Relaxed structures: Pm-3m YPd3(111) on R-3m Bi2Te3(0001)

4 cells of YPd3(111) on 7 of Bi2Te3(0001), with [01-1] along [41-50]; the film is strained by +0.7% and +0.7% in the plane and −0.4% along its normal. The learned potential PET-MAD placed the film on the substrate, for up to three pairs of terminations. DFT then relaxed up to 6 Å on each side of the interface, with the rest of the substrate held and the rest of the film rigid, and the same atoms of each slab alone.

The interface (42 Bi, 60 Pd, 63 Te and 20 Y atoms), relaxed in r2SCAN+rVV10:
185
Lattice="-2.1966 11.4138 0 -8.7864 -7.6092 0 0 0 53.76" pbc="T T F"
Te -8.779 -7.604 6.649
Te -6.583 -3.8 6.649
Te -8.779 0.005 6.649
Te -4.386 0.005 6.649
Te -6.583 3.81 6.649
Te -2.189 3.81 6.649
Te -4.386 7.614 6.649
Bi -8.78 -2.531 8.357
Bi -4.386 -2.531 8.357
Bi -6.583 1.273 8.357
Bi -2.19 1.273 8.357
Bi -8.78 5.078 8.357
Bi -4.386 5.078 8.357
Bi -2.19 8.882 8.357
Te -8.783 -5.069 10.421
Te -6.586 -1.264 10.421
Te -2.193 -1.264 10.421
Te -8.783 2.54 10.421
Te -4.39 2.54 10.421
Te -6.586 6.345 10.421
Te -2.193 6.345 10.421
Bi -6.59 -3.805 12.457
Bi -8.786 0 12.457
Bi -4.393 0 12.457
Bi 0 0 12.457
Bi -6.59 3.805 12.457
Bi -2.197 3.805 12.457
Bi -4.393 7.609 12.457
Te -8.786 -2.536 14.176
Te -4.393 -2.536 14.176
Te -6.59 1.268 14.176
Te -2.197 1.268 14.176
Te -8.786 5.073 14.176
Te -4.393 5.073 14.176
Te -2.197 8.877 14.176
Te -8.786 -5.073 17.189
Te -6.59 -1.268 17.189
Te -2.197 -1.268 17.189
Te -8.786 2.536 17.189
Te -4.393 2.536 17.189
Te -6.59 6.341 17.189
Te -2.197 6.341 17.189
Bi -6.59 -3.805 18.907
Bi -8.786 0 18.907
Bi -4.393 0 18.907
Bi 0 0 18.907
Bi -6.59 3.805 18.907
Bi -2.197 3.805 18.907
Bi -4.393 7.609 18.907
Te -8.786 -2.536 20.946
Te -4.393 -2.536 20.946
Te -6.59 1.268 20.946
Te -2.197 1.268 20.946
Te -8.786 5.073 20.946
Te -4.393 5.073 20.946
Te -2.197 8.877 20.946
Bi -8.786 -5.073 22.984
Bi -6.59 -1.268 22.984
Bi -2.197 -1.268 22.984
Bi -8.786 2.536 22.984
Bi -4.393 2.536 22.984
Bi -6.59 6.341 22.984
Bi -2.197 6.341 22.984
Te -6.59 -3.805 24.703
Te -8.786 0 24.703
Te -4.393 0 24.703
Te 0 0 24.703
Te -6.59 3.805 24.703
Te -2.197 3.805 24.703
Te -4.393 7.609 24.703
Te -8.786 -2.536 27.716
Te -4.393 -2.536 27.716
Te -6.59 1.268 27.716
Te -2.197 1.268 27.716
Te -8.786 5.073 27.716
Te -4.393 5.073 27.716
Te -2.197 8.877 27.716
Bi -8.786 -5.073 29.435
Bi -6.59 -1.268 29.435
Bi -2.197 -1.268 29.435
Bi -8.786 2.536 29.435
Bi -4.393 2.536 29.435
Bi -6.59 6.341 29.435
Bi -2.197 6.341 29.435
Te -6.605 -3.716 31.51
Te -8.787 -0.054 31.505
Te -4.309 -0.032 31.52
Te -0.046 0.024 31.495
Te -6.535 3.831 31.503
Te -2.187 3.805 31.509
Te -4.466 7.556 31.526
Bi -6.544 1.257 33.328
Bi -8.789 5.124 33.323
Bi -2.232 8.854 33.324
Bi -8.764 -2.682 33.649
Bi -4.397 -2.532 33.634
Bi -4.275 5.153 33.646
Bi -2.324 1.345 33.659
Te -8.789 2.541 34.836
Te -2.122 -1.268 35.339
Te -6.627 -1.183 35.353
Te -6.627 6.272 35.351
Te -8.685 -5.375 35.531
Te -4.691 2.624 35.539
Te -1.982 6.554 35.515
Pd -7.11 -6.014 37.712
Y -7.637 -3.144 37.741
Pd -0.515 -0.363 37.698
Pd -8.139 -0.292 37.702
Y -3.235 0.627 37.74
Pd -5.991 1.592 37.722
Pd -6.584 4.474 37.693
Y -4.376 6.345 37.741
Pd -2.148 8.233 37.708
Pd -4.94 -4.153 37.781
Pd -2.65 -2.229 37.778
Pd -5.451 -1.214 37.771
Y -8.739 2.543 37.834
Pd -1.12 2.574 37.822
Pd -3.743 3.534 37.816
Pd -1.597 5.33 37.81
Y -8.731 -6.351 40.086
Pd -6.555 -4.422 40.055
Pd -9.269 -3.471 40.081
Y -4.35 -2.533 40.114
Pd -7.1 -1.585 40.068
Y -9.837 -0.616 40.085
Pd -2.158 -0.622 40.067
Pd -4.884 0.32 40.053
Pd -7.631 1.263 40.06
Pd -10.406 2.213 40.054
Pd -2.702 2.199 40.087
Y -5.464 3.172 40.086
Pd -8.192 4.147 40.057
Pd -3.274 5.092 40.08
Pd -5.987 6.026 40.067
Pd -3.806 7.921 40.055
Pd -8.195 -4.754 42.413
Pd -5.998 -2.852 42.413
Pd -8.744 -1.901 42.413
Pd -3.801 -0.95 42.413
Y -6.547 0.001 42.413
Pd -9.293 0.952 42.413
Pd -1.605 0.952 42.413
Pd -4.351 1.904 42.413
Pd -7.096 2.855 42.413
Pd -9.842 3.806 42.413
Y -2.154 3.806 42.413
Pd -4.9 4.757 42.413
Y -7.646 5.708 42.413
Pd -2.703 6.659 42.413
Pd -5.449 7.61 42.413
Y -3.252 9.513 42.413
Y -7.65 -3.171 44.742
Y -3.257 0.633 44.742
Y -8.748 2.536 44.742
Y -4.355 6.34 44.742
Pd -7.111 -6.025 44.755
Pd -4.899 -4.106 44.756
Pd -2.718 -2.22 44.755
Pd -5.444 -1.278 44.755
Pd -8.21 -0.318 44.755
Pd -0.506 -0.301 44.756
Pd -5.997 1.601 44.756
Pd -1.05 2.526 44.755
Pd -3.817 3.487 44.755
Pd -6.542 4.429 44.755
Pd -1.604 5.406 44.756
Pd -2.149 8.233 44.755
Pd -6.549 -4.438 47.028
Pd -9.301 -3.486 47.028
Pd -7.102 -1.583 47.027
Pd -2.156 -0.633 47.028
Pd -4.908 0.319 47.028
Pd -7.647 1.269 47.028
Pd -10.399 2.221 47.028
Pd -2.709 2.221 47.027
Pd -8.2 4.123 47.027
Pd -3.254 5.074 47.028
Pd -6.006 6.026 47.028
Pd -3.807 7.928 47.027
Y -8.749 -6.334 47.12
Y -4.356 -2.529 47.12
Y -9.847 -0.627 47.12
Y -5.454 3.178 47.12

The strained slab of Pm-3m YPd3(111) alone (60 Pd and 20 Y atoms), relaxed in r2SCAN+rVV10:
80
Lattice="-2.1966 11.4138 0 -8.7864 -7.6092 0 0 0 23.04" pbc="T T F"
Y -7.635 -3.155 6.829
Y -3.241 0.649 6.829
Y -8.733 2.552 6.829
Y -4.34 6.356 6.829
Pd -7.074 -6.009 6.903
Pd -4.898 -4.131 6.905
Pd -2.681 -2.204 6.903
Pd -5.449 -1.245 6.903
Pd -8.172 -0.302 6.903
Pd -0.505 -0.326 6.905
Pd -5.996 1.576 6.905
Pd -1.056 2.559 6.903
Pd -3.779 3.503 6.903
Pd -6.547 4.462 6.903
Pd -1.603 5.381 6.905
Pd -2.154 8.266 6.903
Y -8.737 -6.333 9.186
Pd -6.551 -4.417 9.179
Pd -9.267 -3.476 9.179
Y -4.343 -2.529 9.186
Pd -7.093 -1.589 9.18
Y -9.835 -0.627 9.186
Pd -2.158 -0.612 9.179
Pd -4.874 0.328 9.179
Pd -7.65 1.29 9.179
Pd -10.365 2.231 9.179
Pd -2.699 2.216 9.18
Y -5.442 3.178 9.186
Pd -8.191 4.118 9.18
Pd -3.257 5.094 9.179
Pd -5.972 6.035 9.179
Pd -3.798 7.923 9.18
Pd -8.187 -4.751 11.52
Pd -5.99 -2.848 11.52
Pd -8.736 -1.897 11.52
Pd -3.794 -0.946 11.52
Y -6.54 0.005 11.52
Pd -9.285 0.956 11.52
Pd -1.597 0.956 11.52
Pd -4.343 1.907 11.52
Pd -7.089 2.859 11.52
Pd -9.835 3.81 11.52
Y -2.146 3.81 11.52
Pd -4.892 4.761 11.52
Y -7.638 5.712 11.52
Pd -2.696 6.663 11.52
Pd -5.441 7.614 11.52
Y -3.245 9.517 11.52
Y -7.642 -3.167 13.849
Y -3.249 0.637 13.849
Y -8.741 2.539 13.849
Y -4.347 6.344 13.849
Pd -7.104 -6.021 13.861
Pd -4.891 -4.102 13.862
Pd -2.711 -2.217 13.861
Pd -5.436 -1.274 13.861
Pd -8.202 -0.314 13.861
Pd -0.498 -0.297 13.862
Pd -5.99 1.605 13.862
Pd -1.043 2.53 13.861
Pd -3.809 3.49 13.861
Pd -6.534 4.433 13.861
Pd -1.597 5.41 13.862
Pd -2.141 8.237 13.861
Pd -6.541 -4.434 16.135
Pd -9.293 -3.482 16.135
Pd -7.095 -1.58 16.134
Pd -2.148 -0.629 16.135
Pd -4.9 0.323 16.135
Pd -7.64 1.273 16.135
Pd -10.391 2.225 16.135
Pd -2.701 2.225 16.134
Pd -8.193 4.127 16.134
Pd -3.246 5.078 16.135
Pd -5.998 6.03 16.135
Pd -3.8 7.932 16.134
Y -8.742 -6.33 16.226
Y -4.348 -2.525 16.226
Y -9.84 -0.623 16.226
Y -5.447 3.182 16.226
